Relaxed structures: amorphous SiO2/HfO2 with an oxide layer of 50% Ca and 50% Mo

Each slab has the added oxide between SiO2 below and HfO2 above. Learned potentials melted, quenched and relaxed it. DFT then relaxed only its middle, for up to 12 steps.

A slab (Ca4Hf24Mo4O112Si24), relaxed in r2SCAN:
168
Lattice="10.5 0 0 0 10.5 0 0 0 30" pbc="T T F"
O 4.544 0.043 5.442
O 7.251 0.693 5.359
O 0.292 7.362 5.389
O 1.915 9.595 5.514
O 9.718 9.804 5.474
O 3.735 7.748 5.583
O 5.562 2.706 5.832
O 0.119 4.393 5.807
Si 5.759 1.071 5.995
Si 0.486 8.895 5.959
Si 3.477 9.357 5.964
Si 8.717 0.44 6.09
O 9.642 1.796 6.089
O 4.323 5.068 6.089
Si 0.344 5.976 6.286
Si 3.5 6.407 6.545
Si 5.507 4.121 6.704
Si 10.071 3.192 6.801
O 6.832 5.11 6.836
O 1.92 6.02 6.763
O 9.479 6.137 7.215
O 5.866 0.78 7.592
O 8.721 3.647 7.566
O 0.529 8.757 7.593
O 3.595 9.379 7.593
O 8.28 10.356 7.562
Si 8.234 5.179 7.703
O 0.654 3.058 8.017
O 4.152 6.838 7.972
O 6.113 8.684 7.978
O 5.189 3.599 8.212
Si 6.819 10.139 8.245
Si 4.563 8.34 8.397
O 0.574 0.648 8.589
Si 0.458 9.596 8.965
Si 0.501 2.114 9.293
O 8.132 5.064 9.35
O 7.072 2.587 9.635
Si 5.537 3.111 9.697
O 9.605 9.264 9.759
O 7.106 10.252 9.825
O 9.654 2.645 10.03
O 4.418 8.4 10.003
O 1.7 9.329 9.98
O 4.41 2.034 10.133
Si 8.308 3.557 10.09
O 1.72 2.175 10.314
O 2.276 4.829 10.556
Si 8.261 9.445 10.638
O 5.548 4.224 10.901
Si 3.107 1.994 11.094
O 7.773 8.008 11.107
Si 2.057 9.729 11.507
Si 4.268 7.934 11.553
O 3.081 0.491 11.721
O 8.048 3.88 11.668
O 4.057 6.355 11.814
O 8.616 10.34 11.985
Si 6.583 4.376 12.172
Mo 2.804 4.996 12.154
O 2.876 8.527 12.166
O 3.199 3.075 12.295
O 0.718 10.017 12.321
O 5.455 8.561 12.432
O 6.663 5.867 12.699
O 1.384 5.517 12.974
Hf 7.286 7.67 13.012
Si 9.78 9.782 12.993
O 9.388 8.26 13.329
O 6.07 3.406 13.397
Ca 5.035 10.31 13.985
O 3.884 4.798 14.069
O 9.883 0.165 14.369
Si 4.837 3.572 14.434
Ca 10.221 6.385 14.56
O 6.548 8.787 14.65
O 4.432 1.997 14.896
O 7.999 6.775 14.911
O 1.716 7.463 15.051
O 3.322 9.76 15.319
O 7.508 0.794 15.36
O 0.011 4.221 15.662
Si 7.233 7.87 15.826
Mo 8.937 0.134 15.963
O 5.13 3.89 16.084
Mo 2.141 8.756 16.14
Ca 4.211 6.01 16.271
Si 4.648 2.344 16.548
O 8.385 8.947 16.462
O 0.705 9.639 16.527
O 6.143 7.254 16.813
O 2.262 5.05 16.992
O 9.498 1.268 17.19
O 5.883 1.616 17.242
Mo 0.553 4.745 17.214
O 10.218 6.356 17.222
O 3.311 2.212 17.425
O 3.08 7.837 17.472
O 0.255 3.401 18.497
O 4.299 5.81 19.03
Ca 6.457 6.797 18.983
O 4.491 0.216 19.114
O 8.039 0.308 19.118
O 8.345 5.532 19.097
O 8.221 8.176 19.057
O 0.947 8.284 19.11
O 1.086 0.75 19.237
Hf 6.303 1.427 19.18
Hf 2.97 1.609 19.325
Hf 9.639 1.684 19.334
O 1.031 5.705 19.251
Hf 2.599 6.975 19.31
Hf 9.77 7.041 19.408
O 7.77 2.803 19.466
O 4.928 2.787 19.8
O 2.573 3.255 20.407
Hf 8.148 4.389 20.638
Hf 4.387 4.529 20.6
O 2.959 8.43 20.614
O 6.155 8.407 20.607
Hf 8.023 9.43 20.615
Hf 1 9.662 20.619
Hf 0.926 4.329 20.707
Hf 4.603 9.597 20.773
O 9.855 3.1 20.866
O 9.766 0.432 21.041
O 6.271 5.266 21.02
O 9.815 8.422 20.997
O 2.808 0.454 21.149
O 6.275 0.474 21.118
O 2.726 5.722 21.151
O 9.786 5.711 21.161
O 1.024 4.523 22.79
O 4.523 4.521 22.788
O 8.021 4.524 22.791
O 1.025 9.774 22.787
O 4.522 9.77 22.789
O 8.021 9.773 22.786
O 1.024 1.8 22.983
O 4.523 1.797 22.983
O 8.022 1.8 22.982
O 1.022 7.049 22.981
O 4.523 7.046 22.983
O 8.022 7.048 22.982
Hf 2.772 0.683 23.274
Hf 6.272 0.683 23.273
Hf 9.773 0.686 23.27
Hf 2.771 5.932 23.271
Hf 6.271 5.932 23.274
Hf 9.771 5.934 23.274
Hf 1.024 3.269 24.374
Hf 4.523 3.268 24.372
Hf 8.023 3.268 24.373
Hf 1.024 8.519 24.37
Hf 4.523 8.516 24.372
Hf 8.023 8.519 24.37
O 2.773 4.56 24.745
O 6.27 4.559 24.746
O 9.772 4.562 24.746
O 2.772 9.809 24.746
O 6.273 9.81 24.745
O 9.772 9.812 24.739
O 2.773 2.119 24.8
O 6.273 2.119 24.799
O 9.773 2.12 24.798
O 2.772 7.368 24.796
O 6.273 7.369 24.799
O 9.773 7.372 24.798

A slab (Ca4Hf24Mo4O112Si24), relaxed in r2SCAN:
168
Lattice="10.5 0 0 0 10.5 0 0 0 30" pbc="T T F"
O 6.674 5.241 5.361
O 9.338 4.465 5.502
O 5.724 2.921 5.606
O 8.583 6.984 5.591
O 5.652 0.36 5.735
O 3.814 4.537 5.816
O 0.122 8.522 5.833
O 7.84 9.416 5.829
O 0.932 2.723 5.878
Si 8.158 5.497 5.991
O 5.369 8.294 5.981
O 1.144 0.239 6.076
Si 5.435 4.437 6.06
O 3.397 1.702 6.169
O 3.029 6.829 6.197
Si 9.041 8.372 6.247
Si 5.002 1.686 6.351
Si 6.322 9.556 6.395
Si 0.051 3.935 6.456
Si 1.845 1.586 6.578
O 1.177 5.092 6.678
O 2.973 9.179 6.723
Si 1.333 9.261 6.68
Si 2.759 5.348 6.779
Si 4.019 7.942 6.813
O 5.596 4.886 7.622
O 8.157 5.403 7.618
O 5.412 1.902 7.897
O 9.838 3.473 7.85
O 8.956 8.503 7.869
O 6.14 9.698 8.013
O 1.737 1.59 8.198
O 4.577 7.365 8.25
O 0.969 8.95 8.236
O 3.217 5.222 8.362
Si 8.679 4.283 8.669
Si 4.744 5.787 8.675
O 9.903 0.354 8.931
Si 9.995 9.21 8.881
Si 0.427 1.561 9.134
O 7.448 3.324 9.127
Si 6.156 2.303 9.308
Si 5.98 9.948 9.59
O 6.738 0.876 9.885
O 9.403 4.965 9.922
O 5.586 6.001 10.028
O 4.44 10.134 10.027
O 5.035 2.985 10.241
O 6.506 8.572 10.326
O 0.247 2.458 10.355
O 9.8 8.699 10.364
Si 5.635 7.329 10.984
O 2.552 2.53 11.216
O 4.136 7.899 11.322
Si 3.936 3.366 11.418
Si 9.792 5.149 11.489
Si 4.074 9.587 11.545
O 3.626 4.9 11.551
O 0.136 6.556 11.618
Si 10.02 8.055 11.836
O 2.542 9.965 11.763
Si 1.092 2.563 11.979
O 0.189 3.997 12.154
O 0.558 1.038 12.334
O 8.408 5.315 12.303
O 6.286 6.9 12.396
O 8.582 7.947 12.584
O 5.171 9.973 12.593
O 4.586 2.733 12.818
O 0.463 8.931 12.754
Ca 2.878 6.41 12.922
Si 1.423 10.268 12.922
Si 7.739 6.577 13.071
O 1.651 2.882 13.628
Ca 6.934 9.478 13.721
O 1.195 5.725 14.361
O 3.557 8.095 14.386
O 1.976 10.387 14.373
O 7.845 0.968 14.477
Mo 4.744 3.49 14.502
O 4.05 5.064 14.508
O 7.651 6.584 14.63
Mo 0.734 4.083 14.738
O 6.469 3.635 14.799
O 9.484 4.03 14.883
O 10.409 1.313 15.522
O 5.943 8.784 15.608
Mo 8.768 1.304 15.905
O 4.08 2.581 15.863
Mo 4.277 8.416 15.923
Ca 2.198 1.27 15.972
Ca 7.726 4.934 16.043
O 1.364 3.609 16.283
O 4.074 6.877 16.825
O 3.594 9.908 16.765
O 8.563 10.36 16.921
O 8.299 2.715 17.023
O 2.507 1.43 18.458
O 7.899 5.045 18.467
O 2.671 4.847 18.629
O 5.147 4.775 18.605
O 5.07 1.387 18.659
O 10.089 1.376 18.692
O 10.38 4.935 18.679
O 7.925 8.239 18.669
O 2.666 8.334 18.705
O 10.419 8.278 18.663
O 5.152 8.47 18.661
Hf 9.18 3.28 18.834
Hf 9.182 9.906 18.835
Hf 3.774 3.119 18.929
Hf 3.816 6.593 18.875
Hf 3.78 10.112 18.861
Hf 9.088 6.629 19.133
O 7.572 2.982 19.991
O 7.58 10.334 19.983
Hf 1.155 1.371 20.1
Hf 6.467 4.868 20.072
Hf 6.461 8.383 20.111
Hf 6.293 1.367 20.212
Hf 1.295 4.868 20.166
Hf 1.297 8.359 20.183
O 2.343 10.193 20.338
O 2.371 3.068 20.397
O 2.381 6.586 20.427
O 5.12 6.609 20.522
O 7.62 6.57 20.506
O 5.058 3.141 20.61
O 10.334 3.145 20.585
O 5.085 10.118 20.627
O 10.33 10.081 20.587
O 10.368 6.623 20.674
O 0.991 1.367 22.282
O 6.24 1.359 22.278
O 0.985 4.876 22.279
O 6.234 4.862 22.273
O 0.993 8.381 22.29
O 6.241 8.357 22.281
O 3.71 1.365 22.475
O 8.96 1.366 22.478
O 3.704 4.865 22.466
O 8.957 4.871 22.473
O 3.711 8.368 22.478
O 8.963 8.37 22.485
Hf 4.821 3.116 22.755
Hf 10.07 3.12 22.759
Hf 4.824 6.614 22.756
Hf 10.075 6.62 22.769
Hf 4.826 10.116 22.761
Hf 10.079 10.12 22.773
Hf 2.237 1.369 23.867
Hf 7.486 1.363 23.866
Hf 2.237 4.869 23.863
Hf 7.482 4.864 23.861
Hf 2.242 8.37 23.873
Hf 7.488 8.363 23.869
O 0.936 3.128 24.233
O 6.185 3.115 24.232
O 0.944 6.624 24.243
O 6.189 6.608 24.235
O 6.191 10.112 24.239
O 3.38 3.119 24.285
O 8.627 3.117 24.284
O 3.386 6.615 24.284
O 8.632 6.613 24.294
O 0.942 10.128 24.253
O 3.386 10.12 24.29
O 8.632 10.117 24.296

A slab (Ca4Hf24Mo4O112Si24), relaxed in r2SCAN:
168
Lattice="10.5 0 0 0 10.5 0 0 0 30" pbc="T T F"
O 9.456 5.36 5.431
O 4.896 7.964 5.427
O 6.75 5.894 5.452
O 4.37 0.25 5.727
O 0.571 7.324 5.727
O 1.628 4.806 5.813
O 2.514 9.02 5.828
O 4.18 5.397 5.885
Si 5.356 6.507 6.046
O 6.089 2.103 6.194
O 3.513 2.834 6.172
Si 0.357 5.767 6.166
Si 4.083 9.208 6.151
O 0.042 10.028 6.181
Si 8.049 5.33 6.258
Si 1.043 8.726 6.388
Si 4.574 1.642 6.545
Si 3.06 4.377 6.486
O 7.927 3.803 6.766
O 8.487 1.21 6.963
Si 7.349 2.369 7.174
Si 9.803 0.37 7.385
O 8.207 6.273 7.578
O 5.62 6.753 7.628
O 4.476 9.098 7.732
O 0.142 5.611 7.787
O 1.114 8.47 7.98
O 4.504 1.344 8.15
O 0.369 1.413 8.09
O 2.906 4.525 8.109
O 9.441 9.755 8.514
Si 4.758 7.742 8.566
O 6.78 2.412 8.711
Si 9.351 6.058 8.692
O 3.315 7.041 8.732
Si 0.017 8.71 9.138
Si 5.685 1.364 9.257
Si 2.854 5.611 9.297
O 9.557 7.446 9.438
O 6.397 10.445 9.543
Si 0.461 1.75 9.753
O 9.345 4.899 9.821
O 0.949 3.275 9.952
O 5.381 8.085 9.982
O 1.427 5.737 10.061
O 1.607 0.794 10.421
O 0.972 8.739 10.435
Si 0.307 4.64 10.511
O 3.937 5.29 10.481
O 5.084 1.939 10.65
Si 6.221 9.288 10.704
O 9.666 1.673 10.803
O 7.456 8.731 11.461
O 5.174 10.044 11.766
Si 3.996 6.077 11.891
Si 1.472 8.164 11.864
Si 1.857 0.613 12.031
Si 4.777 1.064 11.966
O 2.826 7.192 11.998
O 0.107 4.794 12.115
O 5.518 6.544 12.204
O 8.329 6.09 12.345
O 3.272 1.27 12.444
Si 9.722 1.509 12.48
O 0.188 7.391 12.474
O 1.885 9.579 12.556
O 0.825 1.555 12.819
O 3.82 4.706 12.925
Si 9.884 6.031 12.91
O 9.122 0.179 13.015
Si 6.873 6.19 13.037
O 5.503 1.943 13.19
O 6.488 4.557 13.393
O 9.116 2.704 13.484
Ca 8.01 9.004 13.507
Mo 5.026 3.617 13.715
O 7.033 6.972 14.398
O 5.922 9.328 14.361
O 9.865 6.02 14.519
O 4.279 6.845 14.889
O 1.086 8.219 14.938
Mo 8.552 2.495 15.287
O 7.379 1.276 15.357
O 4.691 3.592 15.381
O 1.743 5.241 15.437
Mo 5.111 8.291 15.494
O 7.718 3.966 15.698
Mo 0.896 6.738 15.838
O 3.877 9.363 16.112
Ca 7.996 6.135 16.279
O 9.688 2.171 16.648
Ca 3.682 5.35 16.645
Ca 1.773 9.67 16.779
O 6.142 7.62 16.883
O 9.961 7.006 16.972
O 2.257 7.215 17.041
O 1.358 0.724 18.468
O 4.35 3.465 18.54
O 7.81 3.443 18.616
O 7.869 6.164 18.647
O 7.819 0.965 18.725
O 0.924 3.267 18.739
O 4.335 6.147 18.672
O 7.964 8.649 18.737
O 0.896 8.677 18.68
O 4.431 0.96 18.77
Hf 9.523 2.314 18.849
O 4.343 8.634 18.805
O 0.917 6.138 18.984
Hf 6.158 7.577 19.011
Hf 2.7 2.215 19.103
Hf 6.127 2.22 19.096
Hf 9.672 7.466 19.094
Hf 2.63 7.459 19.162
Hf 4.393 4.843 20.234
Hf 7.852 4.859 20.204
Hf 0.929 10.122 20.197
Hf 7.952 10.088 20.209
Hf 0.874 4.699 20.294
Hf 4.401 10.07 20.259
O 9.567 3.706 20.376
O 9.757 1.028 20.494
O 2.69 3.689 20.52
O 6.105 3.694 20.475
O 6.182 9.016 20.464
O 9.706 8.98 20.511
O 6.13 6.251 20.641
O 2.609 8.978 20.554
O 2.643 1.014 20.723
O 6.156 1.019 20.715
O 9.536 6.225 20.713
O 2.752 6.215 20.753
O 0.904 5.101 22.368
O 4.41 5.102 22.37
O 7.904 5.098 22.372
O 7.904 10.349 22.372
O 0.903 10.351 22.368
O 4.413 10.351 22.369
O 0.903 2.375 22.561
O 4.406 2.376 22.562
O 7.903 2.374 22.568
O 0.905 7.626 22.56
O 4.408 7.626 22.564
O 7.906 7.625 22.566
Hf 2.655 1.262 22.852
Hf 6.154 1.259 22.857
Hf 9.653 1.26 22.855
Hf 2.656 6.512 22.852
Hf 6.157 6.509 22.856
Hf 9.654 6.511 22.854
Hf 0.905 3.846 23.95
Hf 4.405 3.845 23.952
Hf 7.904 3.845 23.955
Hf 0.907 9.096 23.95
Hf 4.409 9.096 23.953
Hf 7.907 9.095 23.955
O 2.654 5.138 24.322
O 6.154 5.136 24.329
O 9.653 5.138 24.326
O 2.656 10.388 24.32
O 6.156 10.386 24.331
O 9.655 10.388 24.327
O 2.653 2.698 24.376
O 6.152 2.695 24.382
O 9.655 2.697 24.379
O 2.656 7.948 24.377
O 6.157 7.945 24.381
O 9.658 7.947 24.378

A slab (Ca4Hf24Mo4O112Si24), relaxed in r2SCAN:
168
Lattice="10.5 0 0 0 10.5 0 0 0 30" pbc="T T F"
O 3.771 7.743 5.399
O 9.585 5.311 5.502
O 9.465 2.635 5.625
O 9.933 0.17 5.677
O 1.26 6.575 5.676
O 5.697 9.625 5.679
O 1.648 9.165 5.777
O 7.476 1.032 6.04
Si 2.315 7.725 6.095
O 9.752 8.157 6.055
Si 10.224 6.617 6.24
O 6.062 6.858 6.17
Si 5.131 8.196 6.186
Si 9.016 1.282 6.393
O 4.958 1.707 6.376
Si 9.757 3.975 6.43
Si 0.182 9.459 6.392
Si 6.038 0.501 6.502
O 5.662 4.224 6.744
O 0.708 3.971 7.147
Si 4.71 3.021 7.314
O 3.136 3.356 7.342
Si 5.891 5.716 7.344
O 8.655 4.036 7.619
O 2.402 7.455 7.705
O 9.818 6.382 7.812
O 4.741 8.423 7.756
O 9.345 1.273 8.014
O 0.458 9.829 7.968
O 6.136 0.165 8.062
Si 1.774 3.389 8.213
O 4.539 5.926 8.235
O 7.151 5.95 8.333
Si 8.667 5.42 8.453
Si 3.788 7.325 8.512
O 1.317 1.88 8.643
Si 0.189 0.711 8.802
O 5.104 2.772 8.858
O 1.712 4.226 9.601
Si 6.13 10.278 9.64
O 9.067 5.391 9.996
O 7.332 9.22 10.001
O 3.576 7.378 10.084
Si 6.006 2.646 10.199
O 10.328 0.45 10.344
O 4.716 9.815 10.319
O 6.516 1.146 10.421
O 7.361 3.515 10.466
O 2.021 9.682 10.58
O 9.867 8.47 10.885
Si 8.7 4.23 11.039
Si 1.162 4.037 11.136
Si 0.481 9.698 11.134
O 10.108 3.433 11.232
Si 8.259 8.702 11.222
O 4.873 3.067 11.264
Si 3.459 9.873 11.353
O 2.202 2.969 11.821
O 7.498 7.4 11.86
O 1.251 5.407 11.956
Ca 3.284 6.542 12.016
O 3.609 0.848 12.097
Si 3.691 2.462 12.18
O 8.322 5.01 12.424
O 8.379 9.861 12.382
O 3.321 8.846 12.639
O 0.642 9.865 12.733
O 5.68 5.461 12.774
Si 7.206 6.147 12.864
O 4.188 3.164 13.582
Ca 10.402 5.873 13.763
Si 5.136 4.439 13.996
Hf 1.868 8.833 14.121
Mo 9.195 9.944 14.073
O 1.942 6.922 14.2
O 7.515 6.551 14.373
O 9.811 0.966 14.577
O 10.28 8.629 14.667
O 6.421 3.964 14.827
O 4.131 5.41 14.796
O 9.162 4.415 14.934
O 7.746 9.706 14.944
O 1.533 4.049 15.351
O 2.743 9.551 15.708
Mo 2.614 5.275 15.918
Mo 7.74 4.813 15.992
Ca 10.177 2.783 16.136
Ca 6.893 7.929 16.177
O 8.626 6.295 16.792
O 1.595 6.439 16.833
O 4.673 8.058 16.796
O 4.893 0.172 16.869
O 6.164 5.668 16.889
Si 3.859 9.432 16.873
O 8.9 1.171 17.009
O 8.202 3.67 17.17
O 8.836 8.915 17.195
O 3.378 4.662 17.322
Mo 8.819 10.365 18.102
O 3.055 9.645 18.309
O 0.584 2.342 18.409
O 6.531 2.413 18.495
Hf 5.295 0.952 18.646
Hf 5.429 6.277 18.624
O 6.982 7.657 18.639
O 0.148 10.238 18.642
O 7.025 10.279 18.608
O 3.486 1.969 18.732
Hf 8.774 6.479 18.795
O 0.069 7.572 18.767
Hf 1.582 6.215 18.933
Hf 1.822 0.827 19.047
O 3.475 6.971 18.953
O 10.206 5.046 19.067
O 7.363 5.234 19.47
O 4.971 4.617 19.78
Hf 0.112 3.364 20.049
Hf 6.898 3.422 20.105
O 1.947 4.573 20.058
O 5.089 9.942 20.105
Hf 3.554 3.378 20.21
Hf 3.503 8.606 20.192
Hf 6.915 8.886 20.243
O 8.778 9.932 20.167
Hf 0.051 8.864 20.292
O 8.768 2.621 20.542
O 1.849 9.93 20.524
O 1.722 2.087 20.699
O 5.251 2.167 20.722
O 1.693 7.391 20.695
O 5.315 7.475 20.665
O 8.751 7.474 20.684
O 3.503 3.374 22.328
O 7.001 3.375 22.331
O 10.497 3.375 22.334
O 0.002 8.626 22.344
O 3.504 8.627 22.344
O 7.005 8.629 22.345
O 0.001 0.848 22.531
O 3.502 0.847 22.53
O 7.002 0.848 22.538
O 0.003 6.1 22.532
O 3.503 6.1 22.527
O 7.002 6.103 22.532
Hf 1.752 1.964 22.814
Hf 5.252 1.963 22.816
Hf 8.751 1.966 22.82
Hf 1.753 7.217 22.825
Hf 5.253 7.218 22.824
Hf 8.753 7.218 22.826
Hf 0.002 4.629 23.918
Hf 3.502 4.627 23.912
Hf 7 4.627 23.916
Hf 0.002 9.882 23.927
Hf 3.501 9.881 23.927
Hf 7.002 9.88 23.93
O 1.752 0.531 24.348
O 1.753 3.336 24.283
O 5.251 3.333 24.285
O 8.748 3.335 24.291
O 1.754 5.776 24.345
O 5.25 5.774 24.345
O 8.752 5.776 24.346
O 1.752 8.588 24.298
O 5.253 8.585 24.3
O 8.755 8.588 24.301
O 5.248 0.529 24.352
O 8.753 0.53 24.352

A slab (Ca4Hf24Mo4O112Si24), relaxed in r2SCAN:
168
Lattice="10.5 0 0 0 10.5 0 0 0 30" pbc="T T F"
O 0.125 0.099 5.39
O 0.422 7.996 5.448
O 2.744 9.601 5.597
O 8.546 9.056 5.694
O 8.246 1.367 5.814
Si 1.164 9.407 5.856
O 7.656 3.997 5.999
O 8.871 6.288 5.957
Si 9.131 0.048 6.097
Si 9.46 7.758 6.177
O 4.395 0.877 6.547
O 6.388 6.367 6.534
O 4.925 8.612 6.612
Si 7.702 5.45 6.733
Si 7.792 2.586 6.804
Si 3.871 9.848 6.782
O 3.899 6.18 7.254
Si 5.206 7.167 7.295
O 3.931 3.467 7.358
O 6.352 2.299 7.458
O 1.158 9.436 7.467
Si 4.771 2.083 7.59
O 9.299 10.493 7.726
O 9.624 7.905 7.813
O 8.867 2.793 8.015
Si 3.706 4.853 8.19
O 7.91 5.144 8.339
Si 10.282 9.322 8.274
O 3.472 9.816 8.37
O 2.251 5.004 8.889
O 5.641 7.363 8.86
O 4.45 1.598 9.103
Si 8.786 3.986 9.126
O 4.792 4.95 9.408
O 10.284 4.481 9.485
Si 3.642 0.28 9.634
O 0.125 9.541 9.834
Si 5.371 6.312 10.078
O 2.174 0.72 10.217
Si 1.209 4.902 10.159
O 10.004 1.56 10.463
O 7.99 3.683 10.487
Si 0.656 0.379 10.584
O 4.363 9.847 10.726
O 0.892 6.43 10.943
O 6.635 5.898 10.977
O 4.281 7.064 11.055
O 1.861 4.113 11.359
Si 7.699 4.838 11.599
O 9.048 5.7 11.889
Si 9.493 1.297 12.008
O 8.075 0.514 12.098
O 0.357 0.283 12.229
Si 10.321 6.627 12.152
Mo 4.689 8.665 12.197
O 9.822 8.136 12.523
Ca 2.832 5.604 12.678
O 5.607 10.226 12.845
O 7.263 4.131 12.949
O 5.921 7.698 12.91
O 9.392 2.478 13.058
O 3.237 8.564 13.139
Si 7.103 0.049 13.314
O 0.612 6.234 13.596
O 7.782 9.207 13.922
Si 9.254 8.542 14.025
Ca 1.755 10.062 14.118
O 3.251 1.436 14.218
O 4.3 5.913 14.424
O 7.033 1.219 14.482
Mo 8.322 3.261 14.476
O 9.476 4.614 14.684
O 2.358 4.266 14.801
O 8.964 7.106 14.803
O 10.268 9.419 14.866
O 0.73 1.584 14.988
Si 10.209 6.026 15.002
Ca 6.383 6.694 14.965
Mo 2.239 2.424 15.207
O 6.871 3.897 15.308
Si 3.587 5.143 15.623
O 8.901 2.305 15.792
O 5.009 0.411 15.915
O 5.045 8.273 16.048
Si 6.552 0.845 16.097
O 4.52 3.922 16.175
O 0.361 6 16.419
O 2.611 9.711 16.38
Ca 9.742 0.335 16.619
O 7.52 10.187 16.634
Si 6.012 3.976 16.825
O 2.988 5.985 16.826
O 2.505 2.238 16.91
O 6.658 5.527 16.942
O 6.549 2.249 17.01
Mo 4.268 9.489 16.972
Hf 1.477 5.665 18.144
O 5.484 10.395 18.34
O 0.487 3.861 18.361
O 3.66 8.416 18.445
O 0.553 0.514 18.506
O 5.753 3.943 18.511
O 0.97 7.687 18.607
O 8.572 7.647 18.664
O 6.071 7.653 18.673
O 3.089 0.627 18.819
O 8.316 0.701 18.793
O 8.318 4.119 18.783
O 2.926 4.186 18.822
Hf 7.232 5.978 18.918
Hf 1.931 2.389 18.984
Hf 7.209 9.309 18.972
Hf 7.233 2.433 19.084
Hf 1.865 9.439 19.056
O 0.5 5.775 20.077
Hf 4.558 0.511 20.213
Hf 9.808 0.61 20.234
Hf 9.855 4.101 20.15
Hf 4.403 4.231 20.168
Hf 4.641 7.619 20.2
Hf 9.951 7.564 20.174
O 5.741 2.161 20.304
O 5.801 5.802 20.318
O 0.493 2.332 20.421
O 0.485 9.387 20.511
O 5.823 9.372 20.541
O 3.236 2.408 20.639
O 8.537 5.917 20.636
O 3.337 6.009 20.61
O 8.487 9.376 20.618
O 8.497 2.385 20.694
O 3.192 9.316 20.688
O 4.399 0.629 22.312
O 9.651 0.631 22.323
O 4.399 4.136 22.317
O 9.65 4.133 22.325
O 4.398 7.629 22.314
O 9.651 7.628 22.324
O 1.872 0.629 22.51
O 7.123 0.631 22.514
O 1.869 4.133 22.504
O 7.124 4.131 22.514
O 1.869 7.627 22.51
O 7.123 7.631 22.516
Hf 2.988 2.382 22.792
Hf 8.241 2.381 22.804
Hf 2.989 5.881 22.796
Hf 8.241 5.883 22.808
Hf 2.987 9.379 22.794
Hf 8.239 9.381 22.806
Hf 0.406 0.629 23.905
Hf 5.649 0.629 23.898
Hf 0.407 4.13 23.905
Hf 5.653 4.131 23.901
Hf 0.404 7.628 23.908
Hf 5.648 7.63 23.902
O 1.553 2.383 24.321
O 4.356 2.382 24.266
O 6.797 2.381 24.325
O 9.611 2.381 24.279
O 1.553 5.876 24.328
O 4.355 5.889 24.275
O 6.797 5.879 24.329
O 9.608 5.886 24.284
O 1.554 9.377 24.327
O 4.356 9.382 24.267
O 6.798 9.381 24.33
O 9.612 9.382 24.277
